Relaxed crystal structures

Co8Ni3 (C2/m), relaxed in r2SCAN:
{"group": "C2/m", "cell": {"a": 7.753, "b": 3.534, "c": 8.907, "beta": 105.88}, "sites": [["Co", "4i", 0.1819, 0, 0.2733], ["Co", "4i", 0.2726, 0, 0.9088], ["Co", "4i", 0.3627, 0, 0.5452], ["Co", "4i", 0.4536, 0, 0.1819], ["Ni", "2a", 0, 0, 0], ["Ni", "4i", 0.0902, 0, 0.6353]]}
